Relaxed crystal structures

Zr2Cd3 (I4/mmm), relaxed in r2SCAN:
{"group": "I4/mmm", "cell": {"a": 3.159, "c": 21.415}, "sites": [["Cd", "2a", 0, 0, 0], ["Zr", "4e", 0, 0, 0.3988], ["Cd", "4e", 0, 0, 0.2021]]}

Zr2Zn3 (I4/mmm), relaxed in r2SCAN:
{"group": "I4/mmm", "cell": {"a": 3.041, "c": 18.803}, "sites": [["Zn", "2a", 0, 0, 0], ["Zr", "4e", 0, 0, 0.3967], ["Zn", "4e", 0, 0, 0.2103]]}

Zr2Cd3 (I4/mmm), relaxed in PBEsol:
{"group": "I4/mmm", "cell": {"a": 3.064, "c": 22.259}, "sites": [["Cd", "2a", 0, 0, 0], ["Cd", "4e", 0, 0, 0.4035], ["Zr", "4e", 0, 0, 0.1988]]}

Zr2Cu3 (I4/mmm), relaxed in r2SCAN:
{"group": "I4/mmm", "cell": {"a": 3.254, "c": 15.186}, "sites": [["Cu", "2a", 0, 0, 0], ["Zr", "4e", 0, 0, 0.3927], ["Cu", "4e", 0, 0, 0.2114]]}

Zr2Cd3 (R-3m), relaxed in PBEsol:
{"group": "R-3m", "cell": {"a": 3.043, "c": 38.997}, "sites": [["Cd", "3a", 0, 0, 0], ["Zr", "6c", 0, 0, 0.4006], ["Cd", "6c", 0, 0, 0.1992]]}

Zr2Si3 (Pmma), relaxed in r2SCAN:
{"group": "Pmma", "cell": {"a": 3.696, "b": 3.73, "c": 24.821}, "sites": [["Zr", "2f", 0.25, 0.5, 0.9374], ["Zr", "2e", 0.25, 0, 0.2348], ["Zr", "2e", 0.25, 0, 0.6432], ["Zr", "2f", 0.25, 0.5, 0.4416], ["Si", "2e", 0.25, 0, 0.0311], ["Si", "2f", 0.25, 0.5, 0.149], ["Si", "2e", 0.25, 0, 0.851], ["Si", "2f", 0.25, 0.5, 0.7319], ["Si", "2f", 0.25, 0.5, 0.3301], ["Si", "2e", 0.25, 0, 0.5315]]}

Zr2Ge3 (Pmmn), relaxed in r2SCAN:
{"group": "Pmmn", "origin": 2, "cell": {"a": 3.868, "b": 3.833, "c": 25.118}, "sites": [["Zr", "2a", 0.25, 0.25, 0.1311], ["Zr", "2b", 0.25, 0.75, 0.2542], ["Zr", "2b", 0.25, 0.75, 0.6574], ["Zr", "2a", 0.25, 0.25, 0.5439], ["Ge", "2b", 0.25, 0.75, 0.0491], ["Ge", "2b", 0.25, 0.75, 0.9509], ["Ge", "2a", 0.25, 0.25, 0.8367], ["Ge", "2b", 0.25, 0.75, 0.7661], ["Ge", "2b", 0.25, 0.75, 0.3633], ["Ge", "2a", 0.25, 0.25, 0.4352]]}

Zr2Ge3 (Pmmn), relaxed in r2SCAN:
{"group": "Pmmn", "origin": 2, "cell": {"a": 3.846, "b": 3.809, "c": 63.295}, "sites": [["Zr", "2a", 0.25, 0.25, 0.0522], ["Zr", "2b", 0.25, 0.75, 0.1012], ["Zr", "2b", 0.25, 0.75, 0.8636], ["Zr", "2a", 0.25, 0.25, 0.8186], ["Zr", "2a", 0.25, 0.25, 0.2166], ["Zr", "2b", 0.25, 0.75, 0.2649], ["Zr", "2b", 0.25, 0.75, 0.6661], ["Zr", "2a", 0.25, 0.25, 0.618], ["Zr", "2a", 0.25, 0.25, 0.4173], ["Zr", "2b", 0.25, 0.75, 0.4655], ["Ge", "2b", 0.25, 0.75, 0.0194], ["Ge", "2b", 0.25, 0.75, 0.9805], ["Ge", "2a", 0.25, 0.25, 0.935], ["Ge", "2b", 0.25, 0.75, 0.907], ["Ge", "2b", 0.25, 0.75, 0.1446], ["Ge", "2a", 0.25, 0.25, 0.1732], ["Ge", "2a", 0.25, 0.25, 0.7751], ["Ge", "2b", 0.25, 0.75, 0.747], ["Ge", "2a", 0.25, 0.25, 0.2993], ["Ge", "2a", 0.25, 0.25, 0.7005], ["Ge", "2b", 0.25, 0.75, 0.3457], ["Ge", "2a", 0.25, 0.25, 0.3738], ["Ge", "2a", 0.25, 0.25, 0.5744], ["Ge", "2b", 0.25, 0.75, 0.5463], ["Ge", "2a", 0.25, 0.25, 0.4999]]}

Zr2Ge3 (Immm), no spin, relaxed in r2SCAN:
{"group": "Immm", "cell": {"a": 3.852, "b": 3.846, "c": 50.248}, "sites": [["Zr", "4i", 0, 0, 0.066], ["Zr", "4j", 0.5, 0, 0.373], ["Zr", "4j", 0.5, 0, 0.1712], ["Zr", "4i", 0, 0, 0.2719], ["Ge", "4j", 0.5, 0, 0.0245], ["Ge", "4j", 0.5, 0, 0.4753], ["Ge", "4i", 0, 0, 0.4186], ["Ge", "4j", 0.5, 0, 0.1168], ["Ge", "4j", 0.5, 0, 0.3184], ["Ge", "4i", 0, 0, 0.2175]]}

Zr2Ge3 (Pmmn), relaxed in r2SCAN:
{"group": "Pmmn", "origin": 2, "cell": {"a": 3.837, "b": 3.825, "c": 50.502}, "sites": [["Zr", "2a", 0.25, 0.25, 0.0654], ["Zr", "2b", 0.25, 0.75, 0.1298], ["Zr", "2b", 0.25, 0.75, 0.784], ["Zr", "2a", 0.25, 0.25, 0.7231], ["Zr", "2a", 0.25, 0.25, 0.3206], ["Zr", "2b", 0.25, 0.75, 0.3776], ["Zr", "2b", 0.25, 0.75, 0.579], ["Zr", "2a", 0.25, 0.25, 0.5216], ["Ge", "2b", 0.25, 0.75, 0.0243], ["Ge", "2b", 0.25, 0.75, 0.9757], ["Ge", "2a", 0.25, 0.25, 0.9188], ["Ge", "2b", 0.25, 0.75, 0.8841], ["Ge", "2a", 0.25, 0.25, 0.1731], ["Ge", "2a", 0.25, 0.25, 0.8269], ["Ge", "2b", 0.25, 0.75, 0.2311], ["Ge", "2a", 0.25, 0.25, 0.2662], ["Ge", "2a", 0.25, 0.25, 0.6687], ["Ge", "2b", 0.25, 0.75, 0.6332], ["Ge", "2b", 0.25, 0.75, 0.432], ["Ge", "2a", 0.25, 0.25, 0.4674]]}

Zr2Ge3 (P42/nmc), no spin, relaxed in r2SCAN:
{"group": "P4_2/nmc", "origin": 2, "cell": {"a": 3.807, "c": 25.535}, "sites": [["Zr", "4c", 0.75, 0.25, 0.9142], ["Zr", "4d", 0.25, 0.25, 0.2062], ["Ge", "4d", 0.25, 0.25, 0.0005], ["Ge", "4c", 0.75, 0.25, 0.1156], ["Ge", "4d", 0.25, 0.25, 0.8146]]}

Zr2Ge3 (Cmcm), no spin, relaxed in r2SCAN:
{"group": "Cmcm", "cell": {"a": 3.858, "b": 50.736, "c": 3.825}, "sites": [["Zr", "4c", 0, 0.0703, 0.25], ["Zr", "4c", 0, 0.8718, 0.25], ["Zr", "4c", 0, 0.6716, 0.25], ["Zr", "4c", 0, 0.2716, 0.25], ["Ge", "4c", 0, 0.527, 0.25], ["Ge", "4c", 0, 0.9747, 0.25], ["Ge", "4c", 0, 0.4195, 0.25], ["Ge", "4c", 0, 0.6172, 0.25], ["Ge", "4c", 0, 0.8178, 0.25], ["Ge", "4c", 0, 0.2175, 0.25]]}

Zr2Si3 (Pmmn), relaxed in PBEsol:
{"group": "Pmmn", "origin": 2, "cell": {"a": 3.715, "b": 3.701, "c": 48.765}, "sites": [["Zr", "2a", 0.25, 0.25, 0.0655], ["Zr", "2b", 0.25, 0.75, 0.1281], ["Zr", "2b", 0.25, 0.75, 0.7854], ["Zr", "2a", 0.25, 0.25, 0.7245], ["Zr", "2a", 0.25, 0.25, 0.3182], ["Zr", "2b", 0.25, 0.75, 0.3772], ["Zr", "2b", 0.25, 0.75, 0.5804], ["Zr", "2a", 0.25, 0.25, 0.5212], ["Si", "2b", 0.25, 0.75, 0.024], ["Si", "2b", 0.25, 0.75, 0.976], ["Si", "2a", 0.25, 0.25, 0.9186], ["Si", "2b", 0.25, 0.75, 0.8862], ["Si", "2a", 0.25, 0.25, 0.1716], ["Si", "2a", 0.25, 0.25, 0.8285], ["Si", "2b", 0.25, 0.75, 0.2304], ["Si", "2a", 0.25, 0.25, 0.2622], ["Si", "2a", 0.25, 0.25, 0.6683], ["Si", "2b", 0.25, 0.75, 0.6363], ["Si", "2b", 0.25, 0.75, 0.4332], ["Si", "2a", 0.25, 0.25, 0.4652]]}

Zr2Hg3 (I4/mmm), relaxed in PBEsol:
{"group": "I4/mmm", "cell": {"a": 3.136, "c": 20.905}, "sites": [["Hg", "2a", 0, 0, 0], ["Zr", "4e", 0, 0, 0.4], ["Hg", "4e", 0, 0, 0.1985]]}
